Relaxed structures: Cmce CoGe2(111) on Pmc21 ScAlN2(100) [wurtzite (11-20)]

2 cells of CoGe2(111) on 3 of ScAlN2(100), with [1-10] along [010]; the film is strained by +1.5% and −4.6% in the plane and +1.6% along its normal. The learned potential PET-MAD placed the film on the substrate, for up to three pairs of terminations. DFT then relaxed up to 6 Å on each side of the interface, with the rest of the substrate held and the rest of the film rigid, and the same atoms of each slab alone.

The interface (36 Al, 32 Co, 64 Ge, 72 N and 36 Sc atoms), relaxed in r2SCAN+rVV10:
240
Lattice="0 5.9155 0 -14.8017 0 0 0 0 48" pbc="T T F"
N -12.884 2.082 6.962
N -7.95 2.082 6.962
N -3.016 2.082 6.962
N -10.417 3.836 6.962
N -5.483 3.836 6.962
N -0.549 3.836 6.962
Al -14.636 2.229 7.27
Al -9.702 2.229 7.27
Al -4.768 2.229 7.27
Al -12.168 3.689 7.27
Al -7.235 3.689 7.27
Al -2.301 3.689 7.27
Sc -12.347 1.004 8.579
Sc -7.413 1.004 8.579
Sc -2.479 1.004 8.579
Sc -9.879 4.914 8.58
Sc -4.945 4.914 8.58
Sc -0.011 4.914 8.58
N -10.203 1.103 8.665
N -5.269 1.103 8.665
N -0.335 1.103 8.665
N -12.669 4.816 8.665
N -7.736 4.816 8.665
N -2.802 4.816 8.665
Al -14.714 2.025 10.32
Al -9.78 2.025 10.32
Al -4.846 2.025 10.32
N -12.831 2.114 10.268
N -7.897 2.114 10.268
N -2.963 2.114 10.268
N -10.364 3.802 10.268
N -5.431 3.802 10.268
N -0.497 3.802 10.268
Al -12.247 3.891 10.319
Al -7.314 3.891 10.319
Al -2.38 3.891 10.319
Sc -12.338 1.038 11.947
Sc -7.404 1.038 11.947
Sc -2.47 1.038 11.947
N -10.176 1.085 11.947
N -5.242 1.085 11.947
N -0.308 1.085 11.947
N -12.643 4.83 11.947
N -7.709 4.83 11.947
N -2.775 4.83 11.947
Sc -9.871 4.878 11.947
Sc -4.937 4.878 11.947
Sc -0.003 4.878 11.947
Al -14.71 2.013 13.608
Al -9.776 2.013 13.608
Al -4.842 2.013 13.608
N -12.831 2.132 13.608
N -7.897 2.132 13.608
N -2.964 2.132 13.608
N -10.364 3.784 13.608
N -5.431 3.784 13.608
N -0.497 3.784 13.608
Al -12.243 3.903 13.608
Al -7.309 3.903 13.608
Al -2.375 3.903 13.608
Sc -12.338 1.038 15.269
Sc -7.404 1.038 15.269
Sc -2.47 1.038 15.269
N -10.176 1.085 15.269
N -5.242 1.085 15.269
N -0.308 1.085 15.269
N -12.643 4.83 15.269
N -7.709 4.83 15.269
N -2.775 4.83 15.269
Sc -9.871 4.878 15.269
Sc -4.937 4.878 15.269
Sc -0.003 4.878 15.269
Al -14.71 2.013 16.93
Al -9.776 2.013 16.93
Al -4.842 2.013 16.93
N -12.831 2.132 16.93
N -7.897 2.132 16.93
N -2.964 2.132 16.93
N -10.364 3.784 16.93
N -5.431 3.784 16.93
N -0.497 3.784 16.93
Al -12.243 3.903 16.93
Al -7.309 3.903 16.93
Al -2.375 3.903 16.93
Sc -12.338 1.038 18.59
Sc -7.404 1.038 18.59
Sc -2.47 1.038 18.59
N -10.176 1.085 18.59
N -5.242 1.085 18.59
N -0.308 1.085 18.59
N -12.643 4.83 18.59
N -7.709 4.83 18.59
N -2.775 4.83 18.59
Sc -9.871 4.878 18.59
Sc -4.937 4.878 18.59
Sc -0.003 4.878 18.59
Al -14.71 2.013 20.251
Al -9.776 2.013 20.251
Al -4.842 2.013 20.251
N -12.831 2.132 20.251
N -7.897 2.132 20.251
N -2.964 2.132 20.251
N -10.364 3.784 20.251
N -5.431 3.784 20.251
N -0.497 3.784 20.251
Al -12.243 3.903 20.251
Al -7.309 3.903 20.251
Al -2.375 3.903 20.251
N -12.686 4.872 21.843
Sc -7.4 1.012 21.873
Sc -2.466 1.031 21.907
N -10.211 1.08 21.903
N -5.259 1.062 21.85
N -0.3 1.103 21.919
N -7.71 4.814 21.9
N -2.79 4.826 21.913
Sc -9.875 4.885 21.903
Sc -0.033 4.893 21.904
Sc -12.387 1.074 21.982
Sc -4.951 4.862 21.958
Al -9.745 2.03 23.519
Al -4.855 1.991 23.471
N -7.878 2.09 23.537
N -10.438 3.758 23.525
Al -7.335 3.858 23.534
Al -12.292 3.982 23.469
Al -14.781 2.034 23.595
N -2.99 2.111 23.553
N -0.505 3.827 23.603
Al -2.388 3.871 23.553
N -12.899 2.229 23.684
N -5.451 3.762 23.67
N -12.594 5.251 24.926
N -5.213 0.864 24.975
N -7.935 4.798 25.042
Sc -7.353 0.884 25.126
N -0.587 1.015 25.081
N -10.12 1.118 25.155
N -2.842 4.728 25.198
Sc -10.142 4.926 25.19
Sc -14.732 4.957 25.207
Sc -2.747 0.935 25.258
Sc -12.255 1.377 25.409
Sc -4.981 4.711 25.439
Ge -5.265 2.067 26.791
Ge -2.021 3.936 26.845
Ge -9.372 0.986 27.033
Ge -0.626 1.525 26.972
Ge -8.024 4.475 26.992
Ge -12.63 5.118 27.017
Co -14.246 3.479 27.537
Co -3.038 1.954 27.615
Co -6.919 0.611 27.702
Co -10.396 4.813 27.715
Co -13.374 1.198 28.216
Co -5.994 4.209 28.209
Co -2.173 5.779 28.327
Co -9.569 2.76 28.412
Ge -4.613 0.301 28.508
Ge -12.003 3.153 28.464
Ge -3.687 3.817 28.914
Ge -14.773 5.281 28.92
Ge -11.106 0.76 28.964
Ge -7.329 2.415 29.03
Ge -14.625 2.656 29.813
Ge -2.116 1.743 29.86
Ge -9.492 4.648 29.925
Ge -7.218 5.593 29.883
Ge -13.193 0.613 30.724
Ge -2.046 5.083 30.71
Ge -9.46 2.095 30.758
Ge -5.738 3.591 30.751
Ge -4.805 1.042 30.942
Ge -12.219 3.981 30.93
Co -10.877 0.166 31.268
Co -7.149 1.664 31.298
Co -3.455 3.153 31.253
Co -14.561 4.605 31.272
Co -2.679 0.982 32.132
Co -13.768 2.46 32.146
Co -10.083 3.923 32.156
Co -6.364 5.424 32.151
Ge -8.704 0.078 32.404
Ge -1.303 3.035 32.404
Ge -0.385 0.533 32.674
Ge -11.496 1.99 32.669
Ge -7.786 3.49 32.674
Ge -4.095 4.948 32.669
Ge -6.289 1.464 33.588
Ge -3.979 2.389 33.597
Ge -13.69 4.422 33.588
Ge -11.38 5.347 33.597
Ge -2.478 0.364 34.511
Ge -13.571 1.864 34.515
Ge -9.879 3.322 34.511
Ge -6.17 4.821 34.515
Ge -8.965 0.814 34.776
Ge -1.564 3.772 34.776
Co -11.275 1.411 35.03
Co -7.565 2.899 35.033
Co -3.875 4.369 35.03
Co -0.164 5.857 35.033
Co -6.814 0.721 35.904
Co -3.112 2.201 35.906
Co -14.215 3.679 35.904
Co -10.513 5.159 35.906
Ge -5.437 2.792 36.199
Ge -12.838 5.75 36.199
Ge -4.517 0.291 36.408
Ge -0.816 1.762 36.404
Ge -11.918 3.249 36.408
Ge -8.217 4.719 36.404
Ge -10.419 1.173 37.333
Ge -8.084 2.132 37.331
Ge -3.018 4.131 37.333
Ge -0.683 5.089 37.331
Ge -6.622 0.142 38.303
Ge -2.925 1.622 38.283
Ge -14.023 3.099 38.303
Ge -10.326 4.579 38.283
Ge -13.083 0.596 38.631
Ge -5.683 3.554 38.631
Co -0.624 1.134 38.687
Co -11.713 2.623 38.69
Co -8.025 4.092 38.687
Co -4.312 5.58 38.69
Co -10.904 0.449 39.712
Co -7.255 1.956 39.72
Ge -9.543 2.416 39.685
Co -3.503 3.406 39.712
Co -14.656 4.913 39.72
Ge -2.143 5.374 39.685
Ge -4.939 1.472 40.277
Ge -1.185 2.914 40.252
Ge -12.339 4.429 40.277
Ge -8.586 5.872 40.252
Ge -14.592 0.945 41.058
Ge -12.119 1.969 41.082
Ge -7.191 3.902 41.058
Ge -4.718 4.927 41.082

The strained slab of Cmce CoGe2(111) alone (32 Co and 64 Ge atoms), relaxed in r2SCAN+rVV10:
96
Lattice="0 5.9155 0 -14.8017 0 0 0 0 28" pbc="T T F"
Ge -9.068 0.962 7.035
Ge -5.368 2.361 6.998
Ge -1.667 3.92 7.035
Ge -12.769 5.319 6.998
Ge -0.737 1.423 7.187
Ge -8.138 4.381 7.187
Co -6.799 0.464 7.503
Co -3.042 2.024 7.512
Co -14.2 3.421 7.503
Co -10.443 4.982 7.512
Co -13.423 1.254 8.297
Co -9.615 2.827 8.291
Co -6.022 4.211 8.297
Co -2.214 5.785 8.291
Ge -4.568 0.299 8.378
Ge -11.969 3.257 8.378
Ge -11.107 0.864 8.826
Ge -3.706 3.822 8.826
Ge -7.369 2.298 8.852
Ge -14.77 5.255 8.852
Ge -2.173 1.772 9.774
Ge -14.676 2.698 9.774
Ge -9.574 4.73 9.774
Ge -7.275 5.655 9.774
Ge -13.189 0.655 10.669
Ge -9.482 2.164 10.654
Ge -5.788 3.613 10.669
Ge -2.081 5.122 10.654
Ge -4.839 1.077 10.825
Ge -12.24 4.035 10.825
Co -10.892 0.229 11.165
Co -7.188 1.693 11.181
Co -3.491 3.186 11.165
Co -14.589 4.651 11.181
Co -2.713 1.026 12.057
Co -13.8 2.504 12.066
Co -10.113 3.984 12.057
Co -6.399 5.462 12.066
Ge -8.738 0.126 12.309
Ge -1.337 3.084 12.309
Ge -0.418 0.581 12.579
Ge -11.529 2.039 12.574
Ge -7.819 3.539 12.579
Ge -4.128 4.996 12.574
Ge -6.323 1.512 13.493
Ge -4.013 2.438 13.502
Ge -13.723 4.47 13.493
Ge -11.414 5.395 13.502
Ge -2.511 0.412 14.416
Ge -13.604 1.912 14.42
Ge -9.912 3.37 14.416
Ge -6.203 4.87 14.42
Ge -8.999 0.862 14.681
Ge -1.598 3.82 14.681
Co -11.309 1.459 14.935
Co -7.599 2.948 14.938
Co -3.908 4.417 14.935
Co -0.198 5.905 14.938
Co -6.848 0.769 15.809
Co -3.146 2.25 15.811
Co -14.249 3.727 15.809
Co -10.546 5.207 15.811
Ge -5.47 2.84 16.104
Ge -12.871 5.798 16.104
Ge -4.55 0.339 16.312
Ge -0.85 1.81 16.309
Ge -11.951 3.297 16.312
Ge -8.251 4.768 16.309
Ge -10.453 1.221 17.238
Ge -8.118 2.18 17.236
Ge -3.052 4.179 17.238
Ge -0.717 5.138 17.236
Ge -6.655 0.19 18.208
Ge -2.959 1.67 18.188
Ge -14.056 3.148 18.208
Ge -10.36 4.628 18.188
Ge -13.117 0.644 18.536
Ge -5.716 3.602 18.536
Co -0.658 1.182 18.592
Co -11.746 2.671 18.595
Co -8.059 4.14 18.592
Co -4.345 5.629 18.595
Co -10.938 0.497 19.617
Co -7.288 2.004 19.625
Ge -9.577 2.464 19.59
Co -3.537 3.454 19.617
Co -14.689 4.961 19.625
Ge -2.176 5.422 19.59
Ge -8.62 0.005 20.157
Ge -4.972 1.52 20.182
Ge -1.219 2.963 20.157
Ge -12.373 4.478 20.182
Ge -14.625 0.993 20.963
Ge -12.152 2.017 20.987
Ge -7.224 3.951 20.963
Ge -4.752 4.975 20.987

The interface (36 Al, 32 Co, 64 Ge, 72 N and 36 Sc atoms), relaxed in r2SCAN+rVV10:
240
Lattice="0 5.9155 0 -14.8017 0 0 0 0 48" pbc="T T F"
N -12.884 2.082 6.773
N -7.95 2.082 6.773
N -3.016 2.082 6.773
N -10.417 3.836 6.773
N -5.483 3.836 6.773
N -0.549 3.836 6.773
Al -14.636 2.229 7.081
Al -9.702 2.229 7.081
Al -4.768 2.229 7.081
Al -12.168 3.689 7.082
Al -7.235 3.689 7.082
Al -2.301 3.689 7.082
Sc -12.347 1.004 8.39
Sc -7.413 1.004 8.39
Sc -2.479 1.004 8.39
Sc -9.879 4.914 8.391
Sc -4.945 4.914 8.391
Sc -0.011 4.914 8.391
N -10.203 1.103 8.476
N -5.269 1.103 8.476
N -0.335 1.103 8.476
N -12.669 4.816 8.476
N -7.736 4.816 8.476
N -2.802 4.816 8.476
Al -14.714 2.025 10.131
Al -9.78 2.025 10.131
Al -4.846 2.025 10.131
N -12.831 2.114 10.079
N -7.897 2.114 10.079
N -2.963 2.114 10.079
N -10.364 3.802 10.079
N -5.431 3.802 10.079
N -0.497 3.802 10.079
Al -12.247 3.891 10.13
Al -7.314 3.891 10.13
Al -2.38 3.891 10.13
Sc -12.338 1.038 11.758
Sc -7.404 1.038 11.758
Sc -2.47 1.038 11.758
N -10.176 1.085 11.758
N -5.242 1.085 11.758
N -0.308 1.085 11.758
N -12.643 4.83 11.758
N -7.709 4.83 11.758
N -2.775 4.83 11.758
Sc -9.871 4.878 11.758
Sc -4.937 4.878 11.758
Sc -0.003 4.878 11.758
Al -14.71 2.013 13.419
Al -9.776 2.013 13.419
Al -4.842 2.013 13.419
N -12.831 2.132 13.419
N -7.897 2.132 13.419
N -2.964 2.132 13.419
N -10.364 3.784 13.419
N -5.431 3.784 13.419
N -0.497 3.784 13.419
Al -12.243 3.903 13.419
Al -7.309 3.903 13.419
Al -2.375 3.903 13.419
Sc -12.338 1.038 15.08
Sc -7.404 1.038 15.08
Sc -2.47 1.038 15.08
N -10.176 1.085 15.08
N -5.242 1.085 15.08
N -0.308 1.085 15.08
N -12.643 4.83 15.08
N -7.709 4.83 15.08
N -2.775 4.83 15.08
Sc -9.871 4.878 15.08
Sc -4.937 4.878 15.08
Sc -0.003 4.878 15.08
Al -14.71 2.013 16.741
Al -9.776 2.013 16.741
Al -4.842 2.013 16.741
N -12.831 2.132 16.741
N -7.897 2.132 16.741
N -2.964 2.132 16.741
N -10.364 3.784 16.741
N -5.431 3.784 16.741
N -0.497 3.784 16.741
Al -12.243 3.903 16.741
Al -7.309 3.903 16.741
Al -2.375 3.903 16.741
Sc -12.338 1.038 18.401
Sc -7.404 1.038 18.401
Sc -2.47 1.038 18.401
N -10.176 1.085 18.401
N -5.242 1.085 18.401
N -0.308 1.085 18.401
N -12.643 4.83 18.401
N -7.709 4.83 18.401
N -2.775 4.83 18.401
Sc -9.871 4.878 18.401
Sc -4.937 4.878 18.401
Sc -0.003 4.878 18.401
Al -14.71 2.013 20.062
Al -9.776 2.013 20.062
Al -4.842 2.013 20.062
N -12.831 2.132 20.062
N -7.897 2.132 20.062
N -2.964 2.132 20.062
N -10.364 3.784 20.062
N -5.431 3.784 20.062
N -0.497 3.784 20.062
Al -12.243 3.903 20.062
Al -7.309 3.903 20.062
Al -2.375 3.903 20.062
Sc -12.358 1.03 21.74
Sc -7.4 1.035 21.704
N -10.208 1.078 21.683
N -5.238 1.067 21.685
N -0.329 1.093 21.716
N -12.651 4.828 21.687
N -7.721 4.843 21.695
N -2.796 4.84 21.69
Sc 0 4.895 21.709
Sc -2.496 1.048 21.77
Sc -9.895 4.879 21.76
Sc -4.952 4.862 21.752
Al -14.723 2.04 23.346
Al -9.808 2.028 23.3
Al -4.867 1.962 23.34
N -7.936 2.17 23.322
Al -12.291 3.879 23.322
Al -7.331 3.919 23.33
Al -2.347 3.916 23.307
N -12.838 2.086 23.444
N -5.462 3.736 23.429
N -10.412 3.789 23.45
N -0.482 3.815 23.375
N -3 2.168 23.46
N -5.312 0.817 24.784
N -10.137 0.963 24.84
N -12.763 4.91 24.825
N -7.926 4.899 24.836
N -2.67 5.015 24.844
N -0.512 1.177 24.942
Sc -7.56 1.08 24.984
Sc -4.758 4.643 25.113
Sc -0.21 4.985 25.071
Sc -12.25 1.016 25.162
Sc -9.995 4.794 25.221
Sc -2.63 1.191 25.253
Ge -14.532 2.135 26.431
Ge -12.559 3.93 26.516
Ge -7.165 4.944 26.585
Ge -5.18 0.903 26.74
Ge -9.91 1.46 26.831
Ge -2.538 4.406 26.835
Ge -6.376 2.915 27.507
Co -7.705 1.012 27.64
Co -4.039 2.749 27.626
Co -0.367 4 27.59
Ge -13.775 5.891 27.655
Co -11.479 5.74 27.773
Co -10.806 3.293 28.011
Co -3.442 0.264 28.204
Ge -2.033 2.348 28.628
Ge -9.43 5.321 28.6
Co -14.632 1.773 28.773
Co -7.288 4.651 28.858
Ge -12.229 1.643 29.079
Ge -8.671 2.738 29.072
Ge -4.871 4.469 29.096
Ge -1.238 5.75 29.068
Ge -6.93 0.809 29.93
Ge -4.614 1.761 29.88
Ge -14.341 3.782 29.903
Ge -12.02 4.702 29.89
Ge -10.596 2.667 30.926
Ge -3.199 5.624 30.873
Ge -14.294 1.136 30.978
Ge -6.888 4.073 31.029
Ge -9.658 0.113 31.091
Ge -2.257 3.077 31.081
Co -11.971 0.758 31.38
Co -8.328 2.157 31.397
Co -4.572 3.699 31.399
Co -0.907 5.123 31.386
Co -7.52 0.044 32.269
Co -3.808 1.529 32.276
Co -0.119 3.002 32.269
Co -11.209 4.486 32.276
Ge -6.12 2.12 32.524
Ge -13.521 5.078 32.524
Ge -1.511 1.075 32.789
Ge -12.603 2.575 32.794
Ge -8.912 4.033 32.789
Ge -5.202 5.533 32.794
Ge -11.106 0.549 33.708
Ge -8.797 1.474 33.717
Ge -3.706 3.507 33.708
Ge -1.396 4.432 33.717
Ge -3.586 0.948 34.635
Ge -14.696 2.407 34.631
Ge -10.987 3.906 34.635
Ge -7.295 5.364 34.631
Ge -6.382 2.857 34.897
Ge -13.782 5.814 34.897
Co -1.291 0.496 35.15
Co -12.382 1.984 35.154
Co -8.692 3.454 35.15
Co -4.982 4.942 35.154
Co -7.932 1.283 36.012
Co -4.235 2.765 36.017
Co -0.531 4.241 36.012
Co -11.636 5.723 36.017
Ge -10.266 1.901 36.349
Ge -2.865 4.859 36.349
Ge -5.633 0.838 36.516
Ge -1.936 2.34 36.541
Ge -13.034 3.796 36.516
Ge -9.336 5.297 36.541
Ge -0.417 0.274 37.452
Ge -12.92 1.215 37.498
Ge -7.818 3.232 37.452
Ge -5.519 4.173 37.498
Ge -7.702 0.659 38.362
Ge -4.037 2.145 38.391
Ge -0.301 3.617 38.362
Ge -11.438 5.103 38.391
Co -5.451 0.198 38.803
Co -1.737 1.734 38.848
Ge -10.502 2.683 38.772
Co -12.852 3.156 38.803
Co -9.137 4.692 38.848
Ge -3.102 5.641 38.772
Co -8.296 2.506 39.674
Co -0.896 5.464 39.674
Co -12.021 1.015 39.778
Co -4.62 3.973 39.778
Ge -9.713 0.66 40.189
Ge -2.312 3.617 40.189
Ge -14.661 1.58 40.316
Ge -6.015 2.06 40.258
Ge -7.261 4.538 40.316
Ge -13.416 5.018 40.258
Ge -12.744 2.751 41.244
Ge -5.343 5.709 41.244

The strained slab of Cmce CoGe2(111) alone (32 Co and 64 Ge atoms), relaxed in r2SCAN+rVV10:
96
Lattice="0 5.9155 0 -14.8017 0 0 0 0 28.8" pbc="T T F"
Ge -14.568 2.245 6.797
Ge -7.168 5.203 6.796
Ge -5.205 0.461 7.755
Ge -6.472 2.916 7.822
Ge -12.606 3.419 7.755
Ge -13.872 5.873 7.822
Ge -10.16 1.39 7.907
Ge -2.759 4.347 7.907
Co -7.838 1.01 8.329
Co -0.438 3.968 8.329
Co -4.183 2.483 8.416
Co -11.584 5.441 8.416
Co -3.34 0.29 9.243
Co -10.741 3.248 9.243
Co -14.431 1.838 9.258
Co -7.03 4.796 9.258
Ge -1.986 2.312 9.355
Ge -9.386 5.269 9.355
Ge -12.189 1.38 9.749
Ge -8.444 2.842 9.728
Ge -4.788 4.338 9.749
Ge -1.044 5.8 9.728
Ge -6.96 0.805 10.607
Ge -4.673 1.75 10.64
Ge -14.361 3.763 10.607
Ge -12.074 4.708 10.64
Ge -14.265 1.182 11.588
Ge -10.547 2.655 11.577
Ge -6.864 4.14 11.588
Ge -3.146 5.613 11.577
Ge -9.635 0.125 11.749
Ge -2.234 3.083 11.749
Co -11.964 0.737 12.087
Co -8.263 2.19 12.091
Co -4.563 3.695 12.087
Co -0.862 5.148 12.091
Co -7.516 0.043 12.953
Co -3.805 1.528 12.96
Co -0.116 3.001 12.953
Co -11.205 4.485 12.96
Ge -6.117 2.119 13.208
Ge -13.517 5.077 13.208
Ge -1.507 1.074 13.473
Ge -12.599 2.574 13.478
Ge -8.908 4.032 13.473
Ge -5.198 5.532 13.478
Ge -11.102 0.548 14.392
Ge -8.793 1.473 14.401
Ge -3.702 3.506 14.392
Ge -1.392 4.431 14.401
Ge -3.582 0.947 15.319
Ge -14.692 2.406 15.315
Ge -10.983 3.905 15.319
Ge -7.291 5.364 15.315
Ge -6.378 2.856 15.581
Ge -13.778 5.813 15.581
Co -1.287 0.495 15.834
Co -12.378 1.983 15.837
Co -8.688 3.453 15.834
Co -4.978 4.941 15.837
Co -7.928 1.282 16.696
Co -4.231 2.764 16.701
Co -0.527 4.24 16.696
Co -11.632 5.722 16.701
Ge -10.262 1.901 17.033
Ge -2.861 4.858 17.033
Ge -5.629 0.837 17.2
Ge -1.932 2.338 17.224
Ge -13.03 3.795 17.2
Ge -9.332 5.296 17.224
Ge -0.413 0.273 18.136
Ge -7.814 3.231 18.136
Ge -12.916 1.214 18.182
Ge -5.515 4.172 18.182
Ge -7.698 0.658 19.046
Ge -0.297 3.616 19.046
Ge -4.033 2.144 19.075
Ge -11.434 5.102 19.075
Co -5.447 0.197 19.487
Co -1.733 1.733 19.532
Ge -10.498 2.682 19.456
Co -12.848 3.155 19.487
Co -9.133 4.691 19.532
Ge -3.098 5.64 19.456
Co -8.293 2.505 20.358
Co -0.892 5.463 20.358
Co -12.017 1.014 20.462
Co -4.616 3.972 20.462
Ge -9.709 0.658 20.873
Ge -6.011 2.059 20.942
Ge -2.308 3.616 20.873
Ge -13.412 5.017 20.942
Ge -14.657 1.579 21
Ge -7.257 4.537 21
Ge -12.74 2.75 21.928
Ge -5.339 5.708 21.928

The interface (36 Al, 32 Co, 64 Ge, 72 N and 36 Sc atoms), relaxed in r2SCAN+rVV10:
240
Lattice="0 5.9155 0 -14.8017 0 0 0 0 48" pbc="T T F"
Sc -12.368 1.011 7.037
Sc -7.434 1.011 7.037
Sc -2.5 1.011 7.037
Sc -9.901 4.91 7.038
Sc -4.967 4.91 7.038
Sc -0.033 4.91 7.038
N -10.26 0.983 7.172
N -5.326 0.983 7.172
N -0.392 0.983 7.172
N -12.723 4.938 7.172
N -7.79 4.938 7.172
N -2.856 4.938 7.172
Al -14.75 1.985 8.717
Al -9.816 1.985 8.717
Al -4.882 1.985 8.717
N -12.85 2.125 8.674
N -7.916 2.125 8.674
N -2.982 2.125 8.674
N -10.38 3.794 8.675
N -5.446 3.794 8.675
N -0.512 3.794 8.675
Al -12.28 3.933 8.716
Al -7.347 3.933 8.716
Al -2.413 3.933 8.716
Sc -12.347 1.039 10.377
Sc -7.414 1.039 10.377
Sc -2.48 1.039 10.377
N -10.181 1.086 10.403
N -5.247 1.086 10.403
N -0.313 1.086 10.403
N -12.648 4.832 10.403
N -7.714 4.832 10.403
N -2.78 4.832 10.403
Sc -9.878 4.878 10.379
Sc -4.944 4.878 10.379
Sc -0.01 4.878 10.379
Al -14.71 2.013 12.041
Al -9.776 2.013 12.041
Al -4.842 2.013 12.041
N -12.831 2.132 12.041
N -7.897 2.132 12.041
N -2.964 2.132 12.041
N -10.364 3.784 12.041
N -5.431 3.784 12.041
N -0.497 3.784 12.041
Al -12.243 3.903 12.041
Al -7.309 3.903 12.041
Al -2.375 3.903 12.041
Sc -12.338 1.038 13.702
Sc -7.404 1.038 13.702
Sc -2.47 1.038 13.702
N -10.176 1.085 13.702
N -5.242 1.085 13.702
N -0.308 1.085 13.702
N -12.643 4.83 13.702
N -7.709 4.83 13.702
N -2.775 4.83 13.702
Sc -9.871 4.878 13.702
Sc -4.937 4.878 13.702
Sc -0.003 4.878 13.702
Al -14.71 2.013 15.363
Al -9.776 2.013 15.363
Al -4.842 2.013 15.363
N -12.831 2.132 15.363
N -7.897 2.132 15.363
N -2.964 2.132 15.363
N -10.364 3.784 15.363
N -5.431 3.784 15.363
N -0.497 3.784 15.363
Al -12.243 3.903 15.363
Al -7.309 3.903 15.363
Al -2.375 3.903 15.363
Sc -12.338 1.038 17.024
Sc -7.404 1.038 17.024
Sc -2.47 1.038 17.024
N -10.176 1.085 17.024
N -5.242 1.085 17.024
N -0.308 1.085 17.024
N -12.643 4.83 17.024
N -7.709 4.83 17.024
N -2.775 4.83 17.024
Sc -9.871 4.878 17.024
Sc -4.937 4.878 17.024
Sc -0.003 4.878 17.024
Al -14.71 2.013 18.684
Al -9.776 2.013 18.684
Al -4.842 2.013 18.684
N -12.831 2.132 18.684
N -7.897 2.132 18.684
N -2.964 2.132 18.684
N -10.364 3.784 18.684
N -5.431 3.784 18.684
N -0.497 3.784 18.684
Al -12.243 3.903 18.684
Al -7.309 3.903 18.684
Al -2.375 3.903 18.684
Sc -12.338 1.038 20.345
Sc -7.404 1.038 20.345
Sc -2.47 1.038 20.345
N -10.176 1.085 20.345
N -5.242 1.085 20.345
N -0.308 1.085 20.345
N -12.643 4.83 20.345
N -7.709 4.83 20.345
N -2.775 4.83 20.345
Sc -9.871 4.878 20.345
Sc -4.937 4.878 20.345
Sc -0.003 4.878 20.345
Al -14.694 2.011 21.991
Al -9.778 2.033 21.978
Al -4.853 2.012 21.98
N -12.809 2.12 22.019
N -7.897 2.143 22.001
N -2.97 2.097 22.01
N -10.344 3.816 22.03
N -5.429 3.796 22.043
N -0.489 3.788 22.033
Al -12.235 3.904 22.002
Al -7.309 3.913 22.011
Al -2.374 3.867 21.953
Sc -2.428 0.907 23.598
N -5.328 1.045 23.583
N -0.288 1.029 23.613
N -10.165 1.098 23.616
N -12.663 4.828 23.63
N -2.878 4.768 23.555
Sc -12.351 1.016 23.679
Sc -7.457 1.081 23.694
Sc -9.851 4.904 23.704
N -7.654 4.876 23.698
Sc -5.028 4.859 23.748
Sc -14.78 4.828 23.763
Al -2.42 3.708 25.001
Al -4.888 1.94 25.148
Al -9.776 2.033 25.236
N -3.033 1.956 25.189
Al -14.754 1.939 25.289
N -12.891 2.187 25.314
N -7.908 2.314 25.266
N -0.64 3.646 25.347
N -10.437 3.788 25.3
Al -12.325 3.987 25.332
Al -7.303 4.094 25.424
N -5.405 3.728 25.549
Ge -11.945 1.367 26.744
Ge -3.999 4.481 26.929
Ge -10.334 4.607 27.035
Ge -0.015 5.797 26.966
Ge -2.99 1.906 27.139
Ge -7.881 2.371 27.19
Co -1.462 3.919 27.272
Co -5.365 2.482 27.402
Co -9.859 0.991 27.539
Co -12.591 5.235 27.499
Co -8.183 4.655 28
Co -0.835 1.721 28.249
Co -4.375 0.323 28.277
Ge -6.702 0.621 28.366
Co -11.843 3.011 28.421
Ge -14.146 3.662 28.42
Ge -5.911 4.226 28.843
Ge -2.131 5.661 28.795
Ge -13.384 1.163 28.911
Ge -9.641 2.868 28.985
Ge -9.43 0.071 29.727
Ge -4.376 2.199 29.722
Ge -2.073 3.159 29.68
Ge -11.737 5.045 29.77
Ge -4.269 5.535 30.625
Ge -0.625 1.058 30.66
Ge -11.717 2.486 30.745
Ge -7.979 4.023 30.679
Ge -7.049 1.453 30.797
Ge -14.461 4.426 30.827
Co -5.703 3.585 31.139
Co -13.12 0.556 31.192
Co -9.36 2.09 31.178
Co -1.987 5.046 31.161
Co -4.928 1.425 32.023
Co -1.212 2.891 32.042
Co -8.622 5.856 32.038
Co -12.331 4.341 32.066
Ge -10.953 0.51 32.302
Ge -3.552 3.468 32.302
Ge -2.633 0.965 32.572
Ge -13.744 2.423 32.567
Ge -10.034 3.923 32.572
Ge -6.343 5.38 32.567
Ge -8.537 1.896 33.486
Ge -6.228 2.822 33.495
Ge -1.137 4.854 33.486
Ge -13.629 5.779 33.495
Ge -4.726 0.797 34.409
Ge -1.017 2.296 34.413
Ge -12.127 3.754 34.409
Ge -8.418 5.253 34.413
Ge -11.213 1.246 34.674
Ge -3.813 4.204 34.674
Co -2.413 0.374 34.931
Co -13.524 1.843 34.928
Co -9.813 3.332 34.931
Co -6.123 4.801 34.928
Co -9.063 1.153 35.801
Co -5.36 2.634 35.804
Co -1.662 4.111 35.801
Co -12.761 5.591 35.804
Ge -0.284 0.266 36.097
Ge -7.685 3.224 36.097
Ge -6.765 0.723 36.306
Ge -3.065 2.194 36.302
Ge -14.166 3.681 36.306
Ge -10.465 5.152 36.302
Ge -12.668 1.605 37.231
Ge -10.332 2.564 37.229
Ge -5.267 4.563 37.231
Ge -2.932 5.522 37.229
Ge -8.87 0.574 38.201
Ge -5.174 2.054 38.181
Ge -1.469 3.532 38.201
Ge -12.574 5.012 38.181
Ge -0.53 1.028 38.529
Ge -7.931 3.986 38.529
Co -6.56 0.097 38.588
Co -2.873 1.566 38.585
Co -13.961 3.055 38.588
Co -10.273 4.524 38.585
Co -13.152 0.881 39.61
Co -9.503 2.388 39.618
Ge -11.792 2.848 39.583
Co -5.752 3.838 39.61
Co -2.102 5.346 39.618
Ge -4.391 5.806 39.583
Ge -10.835 0.389 40.15
Ge -3.434 3.347 40.15
Ge -7.187 1.904 40.175
Ge -14.588 4.862 40.175
Ge -2.038 1.377 40.956
Ge -14.367 2.401 40.98
Ge -9.439 4.335 40.956
Ge -6.966 5.359 40.98
